Relaxed crystal structures

Rb2Ca2Si3O9 (Pc), relaxed in r2SCAN:
{"group": "Pc", "cell": {"a": 6.605, "b": 7.409, "c": 12.114, "beta": 119.17}, "sites": [["Rb", "2a", 0, 0.09, 0], ["Rb", "2a", 0.3882, 0.1599, 0.3741], ["Ca", "2a", 0.4344, 0.3338, 0.6873], ["Ca", "2a", 0.9029, 0.4351, 0.4185], ["Si", "2a", 0.4358, 0.3625, 0.9573], ["Si", "2a", 0.6759, 0.085, 0.1805], ["Si", "2a", 0.9909, 0.243, 0.7247], ["O", "2a", 0.0369, 0.3227, 0.6161], ["O", "2a", 0.2494, 0.2144, 0.8534], ["O", "2a", 0.3018, 0.4933, 0.0067], ["O", "2a", 0.4528, 0.0421, 0.6367], ["O", "2a", 0.5516, 0.4651, 0.8849], ["O", "2a", 0.6316, 0.2338, 0.0686], ["O", "2a", 0.7662, 0.1797, 0.3152], ["O", "2a", 0.8279, 0.3531, 0.7642], ["O", "2a", 0.8964, 0.0331, 0.6864]]}

Rb2SiO3 (Cmcm), relaxed in r2SCAN:
{"group": "Cmcm", "cell": {"a": 12.16, "b": 6.615, "c": 5.48}, "sites": [["Rb", "8g", 0.1558, 0.307, 0.25], ["Si", "4c", 0, 0.851, 0.25], ["O", "4a", 0, 0, 0], ["O", "8g", 0.1131, 0.727, 0.25]]}

K2SiO3 (Cmcm), relaxed in r2SCAN:
{"group": "Cmcm", "cell": {"a": 11.576, "b": 6.395, "c": 5.354}, "sites": [["K", "8g", 0.1555, 0.3045, 0.25], ["Si", "4c", 0, 0.8423, 0.25], ["O", "4a", 0, 0, 0], ["O", "8g", 0.1188, 0.7143, 0.25]]}

RbAlSiO4 (Pna21), relaxed in r2SCAN:
{"group": "Pna2_1", "cell": {"a": 8.756, "b": 9.208, "c": 5.325}, "sites": [["Rb", "4a", 0.499, 0.2064, 0.77], ["Al", "4a", 0.1874, 0.0831, 0.2501], ["Si", "4a", 0.3065, 0.4159, 0.2497], ["O", "4a", 0.9903, 0.085, 0.2513], ["O", "4a", 0.2475, 0.2564, 0.1673], ["O", "4a", 0.2571, 0.0336, 0.5459], ["O", "4a", 0.2577, 0.9595, 0.0267]]}

Rb2MgSiO4 (I-4), relaxed in r2SCAN:
{"group": "I-4", "cell": {"a": 5.669, "c": 7.871}, "sites": [["Rb", "2b", 0, 0, 0.5], ["Rb", "2d", 0, 0.5, 0.75], ["Mg", "2c", 0, 0.5, 0.25], ["Si", "2a", 0, 0, 0], ["O", "8g", 0.0798, 0.2245, 0.1174]]}

RbNaSiO3 (Pc), relaxed in r2SCAN:
{"group": "Pc", "cell": {"a": 5.127, "b": 6.522, "c": 11.93, "beta": 114.74}, "sites": [["Rb", "2a", 0, 0.0725, 0], ["Rb", "2a", 0.4549, 0.4163, 0.9542], ["Na", "2a", 0.1506, 0.421, 0.6488], ["Na", "2a", 0.6711, 0.1331, 0.6655], ["Si", "2a", 0.3261, 0.0876, 0.3136], ["Si", "2a", 0.8112, 0.3605, 0.2984], ["O", "2a", 0.0832, 0.2801, 0.2632], ["O", "2a", 0.1769, 0.1124, 0.7349], ["O", "2a", 0.4561, 0.0616, 0.4598], ["O", "2a", 0.5904, 0.1559, 0.2714], ["O", "2a", 0.6419, 0.4667, 0.7], ["O", "2a", 0.9382, 0.4254, 0.4405]]}

RbNaSiO3 (Pc), relaxed in PBEsol:
{"group": "Pc", "cell": {"a": 5.131, "b": 6.51, "c": 11.97, "beta": 114.77}, "sites": [["Rb", "2a", 0, 0.0688, 0], ["Rb", "2a", 0.4501, 0.4159, 0.9493], ["Na", "2a", 0.1488, 0.4258, 0.6445], ["Na", "2a", 0.6712, 0.1357, 0.6638], ["Si", "2a", 0.3269, 0.0833, 0.3123], ["Si", "2a", 0.81, 0.3598, 0.2952], ["O", "2a", 0.0864, 0.2789, 0.2622], ["O", "2a", 0.1764, 0.1161, 0.7314], ["O", "2a", 0.4547, 0.0542, 0.4586], ["O", "2a", 0.595, 0.151, 0.2717], ["O", "2a", 0.6372, 0.4726, 0.6925], ["O", "2a", 0.9343, 0.4327, 0.4363]]}

RbLiSiO3 (Cc), relaxed in r2SCAN:
{"group": "Cc", "cell": {"a": 10.152, "b": 6.153, "c": 5.358, "beta": 99.67}, "sites": [["Rb", "4a", 0, 0.1618, 0], ["Li", "4a", 0.1698, 0.4116, 0.5999], ["Si", "4a", 0.3337, 0.14, 0.9431], ["O", "4a", 0.25, 0.3609, 0.9424], ["O", "4a", 0.2846, 0.0316, 0.6533], ["O", "4a", 0.492, 0.1689, 0.996]]}

Rb2Be2Si2O7 (Pnn2), relaxed in r2SCAN:
{"group": "Pnn2", "cell": {"a": 8.31, "b": 5.146, "c": 8.917}, "sites": [["Rb", "2b", 0, 0.5, 0.28], ["Rb", "2a", 0, 0, 0.7284], ["Be", "4c", 0.2561, 0.0033, 0.4153], ["Si", "4c", 0.1976, 0.0028, 0.0841], ["O", "2a", 0, 0, 0.0927], ["O", "4c", 0.262, 0.0773, 0.2492], ["O", "4c", 0.2507, 0.2173, 0.9618], ["O", "4c", 0.2547, 0.7157, 0.0348]]}

RbNaSiO3 (P21), relaxed in r2SCAN:
{"group": "P2_1", "cell": {"a": 6.041, "b": 4.949, "c": 6.683, "beta": 118.07}, "sites": [["Rb", "2a", 0.5931, 0, 0.1993], ["Na", "2a", 0.196, 0.0213, 0.4635], ["Si", "2a", 0.1102, 0.5245, 0.1585], ["O", "2a", 0.4064, 0.4906, 0.2576], ["O", "2a", 0.0021, 0.4443, 0.3277], ["O", "2a", 0.0387, 0.8517, 0.0855]]}

RbSbSiO5 (Pna21), relaxed in r2SCAN:
{"group": "Pna2_1", "cell": {"a": 13.2, "b": 6.584, "c": 10.66}, "sites": [["Rb", "4a", 0.3866, 0.7795, 0.677], ["Rb", "4a", 0.1068, 0.6923, 0.9296], ["Sb", "4a", 0.3799, 0.5002, -0.007], ["Sb", "4a", 0.2476, 0.2536, 0.7442], ["Si", "4a", 0.5003, 0.3273, 0.7444], ["Si", "4a", 0.1804, 0.5036, 0.4927], ["O", "4a", 0.4856, 0.4823, 0.8622], ["O", "4a", 0.5134, 0.4656, 0.6181], ["O", "4a", 0.3975, 0.1937, 0.7246], ["O", "4a", 0.5997, 0.1848, 0.7648], ["O", "4a", 0.2242, 0.973, 0.3631], ["O", "4a", 0.2265, 0.038, 0.6187], ["O", "4a", 0.1121, 0.3035, 0.4611], ["O", "4a", 0.1097, 0.7009, 0.5214], ["O", "4a", 0.2575, 0.5459, 0.3754], ["O", "4a", 0.2567, 0.4561, 0.6095]]}

RbNaSiO3 (Cmce), relaxed in r2SCAN:
{"group": "Cmce", "cell": {"a": 5.212, "b": 10.747, "c": 14.509}, "sites": [["Rb", "8f", 0, 0.6447, 0.4456], ["Na", "8f", 0, 1.005, 0.3155], ["Si", "8f", 0, 0.2815, 0.3148], ["O", "8f", 0, 0.4289, 0.334], ["O", "8f", 0, 0.1893, 0.4013], ["O", "8e", 0.25, 0.2415, 0.25]]}

RbNaSiO3 (Aea2), relaxed in r2SCAN:
{"group": "Aea2", "cell": {"a": 14.772, "b": 10.952, "c": 4.93}, "sites": [["Rb", "8b", 0.4538, 0.6456, 0.95], ["Na", "8b", 0.3173, 0.0048, -0.0514], ["Si", "8b", 0.3123, 0.2994, 0.0078], ["O", "8b", 0.342, 0.4402, 0.9687], ["O", "8b", 0.385, 0.1957, 0.9423], ["O", "8b", 0.2835, 0.2799, 0.3344]]}

RbNaSiO3 (P21), relaxed in r2SCAN:
{"group": "P2_1", "cell": {"a": 6.011, "b": 4.914, "c": 11.849, "beta": 90.55}, "sites": [["Rb", "2a", 0.2295, 0, 0.1641], ["Rb", "2a", 0.2457, 0.5027, 0.3626], ["Na", "2a", 0.211, 0.5144, 0.9873], ["Na", "2a", 0.2432, 0.0463, 0.5239], ["Si", "2a", 0.2585, 0.5302, 0.672], ["Si", "2a", 0.2978, 0.0307, 0.8302], ["O", "2a", 0.041, 0.4578, 0.5989], ["O", "2a", 0.1212, 0.9586, 0.9256], ["O", "2a", 0.2405, 0.8591, 0.7102], ["O", "2a", 0.256, 0.3597, 0.7945], ["O", "2a", 0.446, 0.4915, 0.1368], ["O", "2a", 0.4858, 0.4777, 0.6063]]}

RbNaSiO3 (Cc), relaxed in r2SCAN:
{"group": "Cc", "cell": {"a": 10.822, "b": 6.531, "c": 5.138, "beta": 89.12}, "sites": [["Rb", "4a", 0.16, 0.3289, 0], ["Na", "4a", 0.8411, 0.3542, 0.0042], ["Si", "4a", 0.9888, 0.137, 0.5126], ["O", "4a", 0.1336, 0.1827, 0.4969], ["O", "4a", 0.9003, 0.3239, 0.4423], ["O", "4a", 0.9499, 0.0617, 0.8189]]}

RbNaSiO3 (P21), relaxed in r2SCAN:
{"group": "P2_1", "cell": {"a": 5.126, "b": 10.837, "c": 6.521, "beta": 90}, "sites": [["Rb", "2a", 0.7584, 0.137, 0.0835], ["Rb", "2a", 0.2547, 0.1838, 0.427], ["Na", "2a", 0.7504, 0.8318, 0.0784], ["Na", "2a", 0.2557, 0.849, 0.3666], ["Si", "2a", 0.2665, 0.9816, 0.8602], ["Si", "2a", 0.7657, 0.997, 0.5872], ["O", "2a", 0.2576, 0.1236, 0.9259], ["O", "2a", 0.7514, 0.1431, 0.5617], ["O", "2a", 0.192, 0.8831, 0.0327], ["O", "2a", 0.6942, 0.9184, 0.387], ["O", "2a", 0.5724, 0.9458, 0.7795], ["O", "2a", 0.0715, 0.9554, 0.6556]]}

RbKSiO3 (P21), relaxed in r2SCAN:
{"group": "P2_1", "cell": {"a": 6.089, "b": 4.832, "c": 7.42, "beta": 113.58}, "sites": [["Rb", "2a", 0.6233, 0, 0.1784], ["K", "2a", 0.2317, 0.0279, 0.456], ["Si", "2a", 0.0932, 0.5402, 0.1422], ["O", "2a", 0.3745, 0.4723, 0.2257], ["O", "2a", 0.9749, 0.5024, 0.2988], ["O", "2a", 0.0578, 0.8704, 0.0667]]}

RbKSiO3 (P21), relaxed in PBEsol:
{"group": "P2_1", "cell": {"a": 6.064, "b": 4.842, "c": 7.396, "beta": 113.75}, "sites": [["Rb", "2a", 0.6243, 0, 0.1787], ["K", "2a", 0.2293, 0.0284, 0.4588], ["Si", "2a", 0.1003, 0.5441, 0.1427], ["O", "2a", 0.3837, 0.4754, 0.2171], ["O", "2a", 0.9931, 0.5082, 0.3085], ["O", "2a", 0.0627, 0.876, 0.0672]]}

RbNaSiO3 (Pna21), relaxed in r2SCAN:
{"group": "Pna2_1", "cell": {"a": 6.936, "b": 10.505, "c": 4.73}, "sites": [["Rb", "4a", 0.1221, 0.2282, 0], ["Na", "4a", 0.128, 0.9181, 0.0137], ["Si", "4a", 0.1182, 0.5528, 0.9741], ["O", "4a", 0.0669, 0.5197, 0.635], ["O", "4a", 0.1127, 0.7031, 0.0188], ["O", "4a", 0.1797, 0.9828, 0.5397]]}
